Relaxed structures: amorphous Hf48Ta27Mg25 oxide

A learned potential made each cell by melting and quenching, and DFT then relaxed it at 0 K.

A cell of the glass, with its volume free (Hf17Mg9O68Ta10), relaxed in r2SCAN+rVV10:
104
Lattice="10.8225 0 0 0 10.8225 0 0 0 10.8225" pbc="T T T"
Ta 3.529 5.456 0.021
O 8.348 0.897 0.125
O 7.65 6.297 0.274
Hf 4.004 8.496 0.735
O 2.742 2.131 0.897
O 5.059 6.629 0.876
O 2.457 6.708 1.024
O 5.691 1.298 1.067
Mg 10.423 1.588 1.115
Hf 10.369 9.29 1.111
Ta 7.389 2.245 1.164
Mg 0.67 5.908 1.164
O 3.799 4.416 1.648
O 10.349 7.338 1.598
O 4.078 10.343 1.634
Ta 8.436 6.887 1.81
O 8.32 8.851 1.842
O 9.038 2.585 2.278
O 1.186 4.452 2.311
Mg 5.662 5.084 2.288
O 9.847 10.688 2.443
O 1.261 9.283 2.473
Ta 2.462 2.857 2.629
O 6.609 3.383 2.631
O 0.943 1.718 2.756
O 9.047 5.394 2.825
O 3.753 8.05 2.797
O 6.822 6.723 2.938
Hf 5.233 0.436 3.025
Mg 2.897 5.659 3.041
O 7.258 0.836 3.092
O 3.918 1.944 3.366
O 6.138 9.35 3.363
Mg 10.444 4.22 3.545
Hf 8.188 9.789 3.689
Hf 0.33 0.119 4.008
O 4.686 5.654 3.99
Ta 2.263 8.637 3.957
Hf 7.872 2.603 4.108
Hf 5.309 7.687 4.08
O 2.008 6.8 4.334
O 9.07 7.926 4.322
O 2.526 4.037 4.407
Mg 7.908 5.903 4.378
O 2.431 10.517 4.532
O 9.37 0.019 4.879
O 9.404 3.465 5.043
O 0.56 8.923 5.005
O 5.298 0.298 5.097
O 7.036 4.226 5.092
O 0.048 5.526 5.142
O 0.492 1.696 5.264
O 3.87 8.521 5.465
O 6.272 6.766 5.575
Ta 10.439 7.347 5.692
O 7.402 1.737 5.891
Hf 5.356 4.928 5.93
Hf 1.877 5.171 5.922
O 7.249 9.378 5.915
O 8.68 6.179 6.1
Hf 3.711 10.642 6.2
O 2.76 1.497 6.662
O 3.666 5.846 6.684
Ta 6.821 0.219 6.786
Hf 8.664 4.169 6.849
O 1.328 6.972 6.926
Ta 0.868 1.799 7.002
Hf 7.455 7.627 6.961
O 4.926 3.423 7.237
O 9.641 8.139 7.231
O 1.636 3.702 7.428
O 5.158 0.135 7.647
O 6.77 5.12 7.6
Hf 3.403 7.638 7.646
O 10.139 2.766 7.681
O 2.694 9.525 7.659
O 0.309 0.206 7.877
O 5.502 7.748 7.878
O 9.834 5.284 8.079
Mg 3.387 2.629 8.175
O 7.719 2.852 8.245
O 7.855 0.027 8.355
Ta 6.108 3.609 8.858
O 7.85 7.376 8.879
Mg 9.06 1.605 9.114
Hf 9.958 7.324 9.138
O 2.406 1.213 9.221
Hf 0.301 4.139 9.198
Ta 1.47 10.241 9.267
O 0.837 8.443 9.432
O 4.845 2.314 9.536
O 3.679 7.223 9.641
O 5.143 5.125 9.687
Hf 6.079 7.042 9.815
O 2.287 4.451 9.88
Mg 7.619 9.949 10.2
O 10.376 2.73 10.299
O 10.748 5.811 10.256
O 9.269 8.847 10.294
O 3.102 9.845 10.291
O 5.847 8.893 10.624
O 7.053 3.485 10.654
Hf 3.897 0.931 10.77
O 0.437 10.79 10.82

A cell of the glass, with its volume free (Hf17Mg9O68Ta10), relaxed in r2SCAN+rVV10:
104
Lattice="10.8939 0 0 0 10.8939 0 0 0 10.8939" pbc="T T T"
O 8.754 4.476 0.248
O 6.124 8.881 0.437
O 7.288 1.282 0.637
Ta 9.8 6.074 0.813
Hf 6.69 5.17 0.878
O 3.256 10.059 0.859
O 3.824 1.965 1.094
Mg 0.349 3.008 1.121
O 4.517 4.773 1.081
O 10.011 10.751 1.145
O 2.436 6.276 1.289
O 8.264 6.741 1.564
Hf 1.912 8.378 1.577
O 0.071 7.207 1.837
O 10.599 4.681 1.979
Hf 2.809 0.692 2.172
O 9.275 2.224 2.229
O 5.868 6.705 2.312
Hf 5.591 8.862 2.31
O 1.09 1.793 2.427
O 3.75 8.111 2.441
Ta 7.547 1.284 2.47
Mg 4.458 3.134 2.46
O 1.323 10.051 2.645
O 7.134 10.352 2.562
O 7.467 4.496 2.791
Hf 3.889 6.036 2.853
Hf 10.535 0.522 2.989
O 4.419 10.613 3.23
O 6.051 2.085 3.269
Mg 9.293 3.79 3.41
O 2.247 4.795 3.428
Hf 0.507 5.822 3.541
Hf 7.602 6.426 3.624
O 4.779 4.507 3.727
O 9.752 9.406 3.781
O 3.323 2.034 3.944
O 1.498 7.566 3.876
O 6.993 8.352 3.912
O 8.673 0.768 4.076
O 9.441 5.81 4.228
Mg 0.723 9.33 4.377
Mg 6.404 3.83 4.46
O 0.104 3.688 4.581
Ta 8.074 9.832 4.555
Ta 4.83 0.797 4.812
O 3.829 6.831 4.84
O 0.589 0.368 4.988
Hf 2.107 3.445 4.96
O 6.584 5.819 5.143
O 6.372 10.702 5.184
O 8.118 3.451 5.522
O 0.963 5.795 5.678
O 5.541 2.404 5.782
Ta 2.183 7.302 5.824
Mg 9.776 4.606 5.936
O 1.895 9.16 5.892
O 3.686 0.366 6.182
O 3.495 4.415 6.207
O 8.565 9.278 6.294
Hf 5.007 5.954 6.384
Hf 1.647 0.269 6.72
O 2.111 2.371 6.754
O 8.138 0.953 7.016
Ta 7.214 2.586 7.055
O 5.938 4.366 7.3
O 3.428 7.091 7.283
O 9.232 5.846 7.393
Hf 4.175 2.954 7.509
O 0.902 7.509 7.552
O 6.108 7.007 7.699
Ta 8.475 10.182 8.012
O 0.387 4.173 8.101
O 0.304 0.997 8.156
O 5.831 2.045 8.318
Mg 7.399 5.503 8.268
Ta 10.876 6.013 8.309
O 2.138 10.021 8.39
O 8.2 3.47 8.45
O 7.018 9.4 8.848
O 9.975 9.49 8.846
O 3.153 1.67 8.902
Hf 1.221 2.546 9.049
Hf 2.448 7.971 8.972
O 3.895 4.057 9.239
O 4.157 9.121 9.265
O 8.57 0.613 9.542
O 1.677 6.056 9.486
Hf 5.736 7.827 9.501
O 10.02 6.586 9.907
Ta 3.305 10.78 9.91
O 4.006 6.791 9.981
O 6.851 6.236 10.105
Hf 10.606 0.057 10.171
O 5.052 0.45 10.16
Mg 4.891 2.411 10.31
Hf 8.325 2.649 10.291
O 10.394 2.276 10.352
Mg 6.783 10.583 10.492
O 1.572 0.772 10.591
Ta 3.036 5.172 10.617
O 1.42 8.66 10.573
O 6.474 3.465 10.785
O 1.711 3.747 10.768

A cell of the glass, with its volume free (Hf17Mg9O63Ta8), relaxed in r2SCAN+rVV10:
97
Lattice="10.5799 0 0 0 10.5799 0 0 0 10.5799" pbc="T T T"
O 2.374 0.816 0.01
O 1.492 3.451 0.019
O 5.585 7.443 0.092
O 8.974 6.454 0.345
O 9.617 2.928 0.396
O 4.932 10.415 0.582
O 0.815 5.756 0.921
O 1.475 9.249 0.919
Ta 3.699 1.25 1.132
Mg 4.19 8.53 1.104
Mg 6.772 10.32 1.39
O 5.918 4.265 1.815
O 7.848 8.626 1.778
Ta 1.373 4.165 1.938
Mg 9.918 6.606 2.042
Hf 9.332 2.06 2.096
O 2.929 2.858 2.066
O 10.313 0.306 2.274
O 7.559 1.176 2.372
O 2.957 0.108 2.665
O 2.836 5.149 2.692
O 3.422 7.797 2.738
Ta 1.083 9.725 2.675
O 5.025 1.827 2.906
O 0.456 2.836 2.948
O 6.151 6.808 2.919
O 0.36 8.007 2.936
O 8.434 3.569 3.111
Mg 7.259 5.157 3.109
O 5.777 9.423 3.116
Hf 4.376 3.886 3.167
Mg 1.857 6.741 3.339
O 0.29 5.331 3.385
O 8.603 6.652 3.587
Ta 7.645 8.388 3.702
Hf 7.042 2.174 4.041
Ta 4.807 7.481 4.031
Hf 4.502 0.148 4.128
O 8.723 9.769 4.257
O 6.139 4.037 4.408
O 1.071 9.991 4.689
Mg 10.158 3.315 4.753
O 4.359 5.844 4.824
O 8.804 1.762 4.889
O 3.898 8.975 5.046
O 3.861 3.319 5.064
Hf 10.044 6.31 5.142
O 6.013 0.89 5.198
O 1.399 7.097 5.218
O 6.374 8.067 5.154
Hf 9.9 0.208 5.622
O 3.353 0.817 5.76
O 0.552 1.805 5.771
O 1.483 4.394 5.866
O 9.194 4.656 5.874
O 8.884 7.785 5.9
Hf 2.274 2.601 6.272
Ta 5.18 4.419 6.256
Hf 2.421 9.539 6.367
O 6.654 5.564 6.715
Mg 5.122 1.488 6.84
Hf 2.018 6.101 6.85
O 6.489 3.059 6.874
Mg 6.85 7.526 6.957
O 0.543 9.733 7.17
O 3.996 5.529 7.342
O 8.641 10.293 7.322
O 0.062 6.576 7.368
O 2.791 7.857 7.446
O 4.017 3.036 7.536
Hf 8.104 4.203 7.586
Hf 9.647 8.413 7.674
O 5.416 8.165 8.092
O 5.974 0.427 8.177
O 8.86 2.274 8.196
O 1.55 2.74 8.206
O 2.934 10.412 8.15
O 8.082 7.552 8.551
O 9.916 4.451 8.744
Ta 7.67 0.698 8.841
O 2.034 5.631 8.973
Hf 4.196 6.972 9
Mg 4.648 9.817 9.023
Ta 10.517 2.569 9.329
Hf 3.064 3.794 9.263
O 7.245 4.757 9.287
O 0.173 8.161 9.406
O 10.541 0.69 9.493
Hf 0.068 6.113 9.641
Hf 1.527 9.775 9.559
O 4.539 5.041 9.865
O 3.283 8.501 9.933
O 7.059 1.983 10.123
O 7.688 9.855 10.093
O 4.368 2.573 10.387
Hf 6.076 3.772 10.491
Hf 7.516 7.755 10.478

A cell of the glass, with its volume free (Hf16Mg8O65Ta10), relaxed in r2SCAN+rVV10:
99
Lattice="10.6827 0 0 0 10.6827 0 0 0 10.6827" pbc="T T T"
O 2.717 0.411 0.276
O 9.083 4.081 0.292
O 1.535 7.584 0.317
O 7.128 7.493 0.535
O 3.857 8.606 0.592
O 6.149 0.334 0.917
O 6.243 4.427 0.885
Ta 2.021 9.494 0.91
O 4.353 2.281 1.005
Hf 8.006 5.581 0.985
O 9.801 6.685 0.961
O 3.316 5.819 1.151
O 0.076 1.873 1.3
O 0.055 9.425 1.335
Hf 5.882 8.951 1.361
Hf 6.341 2.531 1.456
Hf 3.107 3.793 1.545
Hf 9.443 0.333 1.68
O 1.061 4.341 1.828
Mg 0.879 6.311 1.811
O 8.117 1.767 1.986
O 8.045 9.471 2.36
O 5.353 7.328 2.491
Mg 3.66 0.747 2.571
O 2.309 9.851 2.698
O 8.162 4.716 2.806
O 2.502 2.401 2.855
O 5.255 9.972 3.013
Hf 0.609 2.76 3.135
O 2.07 7.084 3.222
Ta 3.906 6.518 3.263
O 4.243 4.641 3.436
O 6.059 2.434 3.478
O 10.014 1.19 3.686
Mg 8.074 1.956 3.875
O 8.999 6.991 4.088
O 10.352 4.165 4.221
Hf 8.41 8.893 4.169
Mg 1.56 8.592 4.44
O 10.344 9.424 4.449
O 4.002 0.912 4.473
Ta 8.769 5.15 4.509
O 6.721 5.601 4.84
Hf 5.728 10.61 4.84
O 7.849 0.219 4.914
Hf 5.565 3.712 4.94
O 4.239 7.136 5.004
O 6.621 8.542 5.124
O 7.828 3.414 5.224
O 1.274 1.86 5.316
Ta 10.66 0.395 5.46
O 1.755 10.151 5.776
O 3.908 3.101 5.879
O 6.071 1.801 6.055
Ta 5.954 6.907 6.064
Hf 3.068 1.163 6.17
O 1.339 7.571 6.302
O 9.667 1.902 6.389
O 9.706 5.637 6.377
O 1.671 4.63 6.511
O 4.6 10.206 6.455
O 5.041 5.249 6.669
Ta 7.775 2.081 6.828
O 10.315 10.173 7.141
Mg 0.517 2.979 7.347
Ta 0.66 6.02 7.276
O 7.412 6.573 7.319
Hf 3.476 4.299 7.506
O 5.559 8.036 7.641
Hf 1.338 9.143 7.745
O 2.432 2.494 7.825
O 7.547 3.531 7.91
O 2.735 0.09 8.112
O 7.828 0.612 8.076
Mg 8.675 5.129 8.056
Hf 4.483 9.632 8.34
O 10.602 4.643 8.611
O 0.276 7.43 8.606
O 2.515 5.76 8.744
O 3 8.317 8.76
Mg 9.81 0.29 8.863
O 5.076 0.792 9.025
O 10.581 2.021 9.037
O 4.506 3.488 9.024
Ta 6.901 7.439 9.125
O 8.541 8.351 9.107
Mg 6.296 4.09 9.523
Hf 3.334 1.823 9.56
O 7.575 5.654 9.584
O 0.631 9.747 9.601
O 5.07 6.585 9.704
O 6.063 9.258 9.756
Ta 6.895 0.497 9.85
O 6.966 2.314 10.143
Ta 3.294 6.849 10.125
Hf 10.143 8.179 10.344
Hf 0.102 3.345 10.44
O 2.212 3.277 10.48
O 8.716 10.671 10.503

A cell of the glass, with its volume free (Hf17Mg9O68Ta10), relaxed in r2SCAN+rVV10:
104
Lattice="10.91 0 0 0 10.91 0 0 0 10.91" pbc="T T T"
Ta 5.264 9.14 0.065
O 8.254 1.634 0.325
O 2.279 7.545 0.336
O 6.84 3.786 0.425
O 8.052 6.707 0.675
O 2.636 2.587 0.768
O 1.56 4.977 0.774
O 9.36 10.236 0.763
Ta 3.528 0.86 0.952
O 5.208 1.607 0.982
O 10.035 4.272 1.094
Hf 3.309 5.935 1.131
O 6.814 9.034 1.076
Ta 0.879 3.233 1.267
O 4.125 9.859 1.376
Hf 8.416 3.286 1.622
O 5.364 6.347 1.628
O 10.59 1.584 1.659
O 1.345 9.99 1.662
O 10.549 6.867 1.818
Hf 1.205 8.009 2.003
Hf 8.935 0.12 2.537
O 3.973 4.53 2.576
Hf 8.708 6.774 2.594
O 2.892 1.057 2.757
O 7.716 4.895 2.763
O 2.739 7.019 2.834
O 1.462 3.358 3.148
O 8.75 8.814 3.098
Mg 6.569 9.083 3.066
O 8.393 2.103 3.207
Ta 5.78 5.241 3.184
O 7.084 0.029 3.329
Hf 3.673 2.809 3.628
O 6.856 7.074 3.592
Hf 1.426 10.695 3.566
O 5.769 3.31 3.661
O 0.834 8.614 3.991
O 10.236 10.684 4.052
O 9.638 6.711 4.482
O 4.711 1.28 4.56
Hf 6.855 1.688 4.6
Mg 2.73 7.942 4.567
O 2.934 9.927 4.627
O 1.174 1.419 4.74
O 10.195 4.142 4.666
O 5.227 8.867 4.663
O 5.062 5.832 4.798
Hf 9.81 8.752 4.968
Ta 0.967 3.305 5.147
O 2.893 3.723 5.264
Hf 6.39 7.469 5.566
Ta 4.556 10.527 5.636
Mg 10.53 0.698 5.897
O 8.634 1.247 5.914
O 7.932 8.686 5.909
O 6.353 0.247 5.98
Ta 9.706 5.469 5.993
O 7.738 5.794 6.03
O 2.483 6.829 6.105
O 7.025 3.189 6.175
Mg 3.799 5.331 6.213
O 0.707 4.858 6.552
O 10.443 9.797 6.568
O 0.183 2.399 6.668
O 3.382 0.42 6.906
O 10.371 7.07 6.948
O 5.566 6.562 7.169
O 5.134 9.446 7.337
O 4.885 4.163 7.416
O 9.144 4.15 7.41
Ta 6.703 4.833 7.444
Mg 7.207 9.998 7.43
Ta 8.197 2.195 7.487
Ta 1.443 6.476 7.725
O 2.117 3.182 8.348
O 7.245 0.875 8.443
Hf 0.185 3.427 8.448
O 3.123 5.873 8.401
Mg 4.448 7.623 8.397
O 1.415 8.189 8.407
Hf 10.214 8.843 8.445
Hf 4.093 0.049 8.692
O 9.644 1.871 8.745
O 6.989 3.286 8.733
O 8.324 9.212 8.864
Hf 3.764 3.839 9.027
O 7.285 5.739 8.968
O 0.415 5.373 9.058
O 4.621 2.003 9.253
O 3.744 9.114 9.497
O 0.176 10.37 9.49
O 5.738 10.703 10.032
O 5.504 7.438 10.094
O 10.256 7.778 10.132
Mg 1.829 9.259 10.131
O 2.722 0.301 10.222
Hf 6.484 1.901 10.198
O 0.403 2.605 10.351
Hf 10.151 0.859 10.546
O 4.43 4.935 10.577
Hf 6.475 5.755 10.784
Mg 8.547 8.598 10.814
Mg 10.748 6.028 10.881

A cell of the glass, with its volume free (Hf17Mg9O68Ta10), relaxed in r2SCAN+rVV10:
104
Lattice="10.8728 0 0 0 10.8728 0 0 0 10.8728" pbc="T T T"
Hf 3.104 2.595 0.096
O 5.061 8.809 0.183
O 9.04 1.848 0.304
O 4.486 0.991 0.411
O 6.947 10.848 0.414
O 0.205 4.128 0.458
Ta 6.241 1.705 0.58
O 4.516 6.372 0.641
O 9.822 8.971 0.819
O 0.029 6.945 1.117
O 7.039 3.558 1.168
Hf 9.081 3.699 1.158
Mg 9.13 10.868 1.152
O 0.4 0.066 1.323
Hf 1.589 5.556 1.254
Ta 8.971 7.073 1.291
Ta 0.955 8.812 1.304
O 3.153 4.322 1.36
Ta 5.609 5.134 1.54
O 2.823 9.788 1.644
O 2.294 7.373 1.705
O 7.175 6.149 1.895
O 2.596 1.979 1.999
Hf 4.311 8.064 2.043
O 6.396 1.359 2.474
O 9.479 5.334 2.512
Ta 1.484 0.681 2.768
O 5.811 9.165 2.801
O 5.187 3.754 2.862
O 9.05 2.942 3.016
O 4.931 6.279 3.005
O 8.809 7.778 3.071
O 8.738 10.77 3.103
O 1.313 4.688 3.206
O 0.574 9.286 3.188
Mg 6.949 2.961 3.463
Hf 3.248 3.808 3.533
O 0.412 1.881 3.647
Hf 6.641 10.61 3.705
Hf 10.367 4.287 4.041
Mg 7.899 6.173 3.959
O 3.497 8.065 3.964
Hf 9.614 9.28 4.229
O 2.437 10.734 4.216
Mg 9.439 1.453 4.405
Mg 1.949 8.831 4.699
O 3.229 2.287 4.76
O 7.539 4.367 4.754
O 7.402 1.728 5.024
O 3.679 4.964 4.996
O 5.221 0.156 5.13
Hf 4.5 6.77 5.051
O 7.731 9.427 5.11
O 9.935 5.837 5.238
O 6.576 6.817 5.217
O 10.122 10.822 5.484
O 0.114 8.39 5.569
O 9.777 3.121 5.66
Ta 3.173 0.789 5.859
Ta 8 3.436 6.311
O 4.976 8.291 6.398
O 2.42 9.767 6.515
O 2.791 6.922 6.552
Hf 6.907 8.279 6.575
Hf 6.258 0.954 6.697
O 1.556 1.224 6.767
O 6.102 3.036 6.933
Hf 10.524 6.849 6.923
Hf 0.455 10.209 6.915
O 4.336 1.192 7.294
O 8.237 1.701 7.337
O 8.545 7.213 7.364
O 1.014 5.3 7.58
Mg 3.717 8.889 7.633
O 6.828 10.141 7.659
O 7.78 4.604 7.951
O 0.059 8.523 8.049
O 4.348 4.984 8.226
Ta 2.792 6.007 8.171
O 10.738 0.31 8.613
Mg 1.231 1.765 8.605
O 6.504 7.677 8.644
Hf 5.93 3.819 8.807
O 9.976 5.967 8.835
O 10.321 2.95 8.893
O 3.412 7.556 9.02
O 4.638 10.033 8.994
Hf 8.965 1.333 9.142
Ta 8.026 6.325 9.168
O 2.04 3.438 9.336
Ta 0.357 4.531 9.394
O 6.914 2.081 9.548
O 8.592 10.288 9.592
Mg 10.398 9.44 9.668
Hf 6.594 9.563 9.681
O 6.433 5.453 9.936
Mg 5.075 7.058 9.87
O 2.345 0.972 10.006
O 1.743 5.84 10.044
O 1.47 9.212 10.382
Hf 3.37 10.194 10.532
O 4.96 3.339 10.608
O 7.977 7.751 10.559
O 8.823 5.441 10.864
